Relaxed structures: P42/mmc PtS(112) on R-3c Al2O3(0001)

1 cell of PtS(112) on 2 of Al2O3(0001), with [1-10] along [1-210]; the film is strained by +4.8% and −3.4% in the plane and −1.4% along its normal. The learned potential PET-MAD placed the film on the substrate, for up to three pairs of terminations. DFT then relaxed up to 6 Å on each side of the interface, with the rest of the substrate held and the rest of the film rigid, and the same atoms of each slab alone.

The interface (32 Al, 48 O, 24 Pt and 24 S atoms), relaxed in r2SCAN+rVV10:
128
Lattice="4.7491 0 0 0 8.2256 0 0 0 51.84" pbc="T T F"
Al 0.001 2.742 6.613
Al 2.375 6.855 6.613
O 3.249 0.062 6.806
O 0.804 1.268 6.806
O 3.071 2.781 6.805
O 0.875 4.175 6.806
O 3.178 5.381 6.806
O 0.697 6.894 6.805
Al 2.375 1.37 7.688
Al 0 5.483 7.688
Al 0 0 7.952
Al 2.375 4.112 7.952
O 1.637 0.089 8.952
O 3.853 1.371 8.953
O 1.634 2.649 8.952
O 4.012 4.202 8.952
O 1.478 5.484 8.953
O 4.009 6.762 8.952
Al 0 2.741 9.827
Al 2.375 6.854 9.827
Al 2.374 1.371 10.284
Al 0 5.484 10.284
O 0.727 1.482 11.129
O 3.295 2.742 11.129
O 0.727 4.001 11.129
O 3.102 5.595 11.129
O 0.92 6.855 11.129
O 3.102 8.114 11.129
Al 0 0 11.967
Al 2.375 4.113 11.967
Al 0 2.742 12.45
Al 2.375 6.855 12.45
O 1.454 0 13.288
O 4.022 1.26 13.288
O 1.647 2.853 13.288
O 3.829 4.113 13.288
O 1.647 5.372 13.288
O 4.022 6.966 13.288
Al 2.375 1.371 14.126
Al 0 5.484 14.126
Al 0 0 14.609
Al 2.375 4.113 14.609
O 3.102 0.111 15.447
O 0.92 1.371 15.447
O 3.102 2.631 15.447
O 0.727 4.224 15.447
O 3.295 5.484 15.447
O 0.727 6.743 15.447
Al 0 2.742 16.285
Al 2.375 6.855 16.285
Al 2.375 1.371 16.767
Al 0 5.484 16.767
O 4.022 1.482 17.606
O 1.454 2.742 17.606
O 4.022 4.001 17.606
O 1.647 5.595 17.606
O 3.829 6.855 17.606
O 1.647 8.114 17.606
Al 4.748 0.003 18.444
Al 2.375 4.113 18.442
Al 0.001 2.741 18.924
Al 2.372 6.853 18.918
O 3.098 2.834 19.748
O 0.746 1.243 19.771
O 0.895 4.138 19.775
O 3.084 5.388 19.79
O 0.764 6.937 19.825
O 3.264 8.224 19.774
Al 2.377 1.384 20.749
Al 4.716 5.463 20.77
Al 2.355 4.086 21.031
Al 4.742 8.223 21.041
O 1.616 2.676 21.844
O 3.849 1.3 21.887
O 3.924 4.196 21.884
O 4.065 6.795 21.869
O 1.55 0.099 22.067
O 1.499 5.361 22.085
Al 4.696 2.729 22.295
Al 2.43 6.829 22.298
Pt 1.218 0.517 24.38
Pt 1.634 4.744 24.399
S 0.432 2.735 24.507
S 2.466 6.862 24.575
S 0.204 0.368 26.366
Pt 3.864 2.427 26.387
S 2.692 4.46 26.355
Pt 3.791 6.544 26.422
Pt 1.429 4.085 28.244
Pt 1.482 8.206 28.245
S 2.568 2.045 28.258
S 0.351 6.157 28.267
Pt 3.829 1.662 30.167
S 0.191 3.72 30.167
Pt 3.828 5.777 30.167
S 2.715 7.833 30.167
S 0.341 1.221 32.057
Pt 1.455 3.275 32.056
S 2.565 5.332 32.057
Pt 1.453 7.389 32.057
Pt 3.828 0.777 33.946
S 2.715 2.833 33.947
Pt 3.829 4.888 33.946
S 0.191 6.945 33.947
S 2.565 0.332 35.836
Pt 1.453 2.389 35.836
S 0.341 4.446 35.836
Pt 1.455 6.501 35.836
S 0.191 1.945 37.726
Pt 3.828 4.002 37.725
S 2.715 6.059 37.726
Pt 3.829 8.114 37.725
Pt 1.455 1.501 39.615
S 2.565 3.558 39.615
Pt 1.453 5.615 39.615
S 0.341 7.672 39.616
S 2.734 1.109 41.499
Pt 3.864 3.149 41.473
S 0.173 5.223 41.501
Pt 3.795 7.264 41.475
S 0.385 2.753 43.358
S 2.522 6.865 43.36
Pt 1.515 0.73 43.47
Pt 1.395 4.84 43.47
Pt 3.614 2.163 44.901
Pt 4.039 6.278 44.904
S 0.083 0.179 45.224
S 2.825 4.291 45.226

The strained slab of P42/mmc PtS(112) alone (24 Pt and 24 S atoms), relaxed in r2SCAN+rVV10:
48
Lattice="4.7491 0 0 0 8.2256 0 0 0 34.56" pbc="T T F"
S 0.391 2.911 6.904
S 2.458 7.024 6.904
Pt 1.591 0.891 7.204
Pt 1.257 5.004 7.204
Pt 3.746 2.4 8.7
Pt 3.852 6.512 8.7
S 0.127 0.381 8.788
S 2.722 4.494 8.789
Pt 1.377 0.016 10.686
S 2.518 2.052 10.664
Pt 1.472 4.129 10.686
S 0.331 6.165 10.664
Pt 3.8 1.661 12.555
S 0.162 3.718 12.555
Pt 3.798 5.776 12.555
S 2.686 7.832 12.555
S 0.311 1.219 14.445
Pt 1.426 3.274 14.444
S 2.536 5.331 14.445
Pt 1.424 7.388 14.445
Pt 3.798 0.775 16.334
S 2.686 2.832 16.335
Pt 3.8 4.887 16.334
S 0.162 6.944 16.334
S 2.536 0.331 18.224
Pt 1.424 2.388 18.224
S 0.311 4.445 18.224
Pt 1.426 6.5 18.224
S 0.162 1.944 20.114
Pt 3.798 4.001 20.114
S 2.686 6.058 20.114
Pt 3.8 8.112 20.113
Pt 1.426 1.499 22.003
S 2.536 3.556 22.003
Pt 1.424 5.614 22.003
S 0.311 7.67 22.004
S 2.704 1.108 23.887
Pt 3.834 3.148 23.861
S 0.144 5.222 23.889
Pt 3.766 7.262 23.863
S 0.356 2.752 25.746
S 2.493 6.864 25.748
Pt 1.485 0.728 25.858
Pt 1.365 4.839 25.858
Pt 3.585 2.162 27.289
Pt 4.01 6.277 27.292
S 0.053 0.178 27.612
S 2.796 4.29 27.614
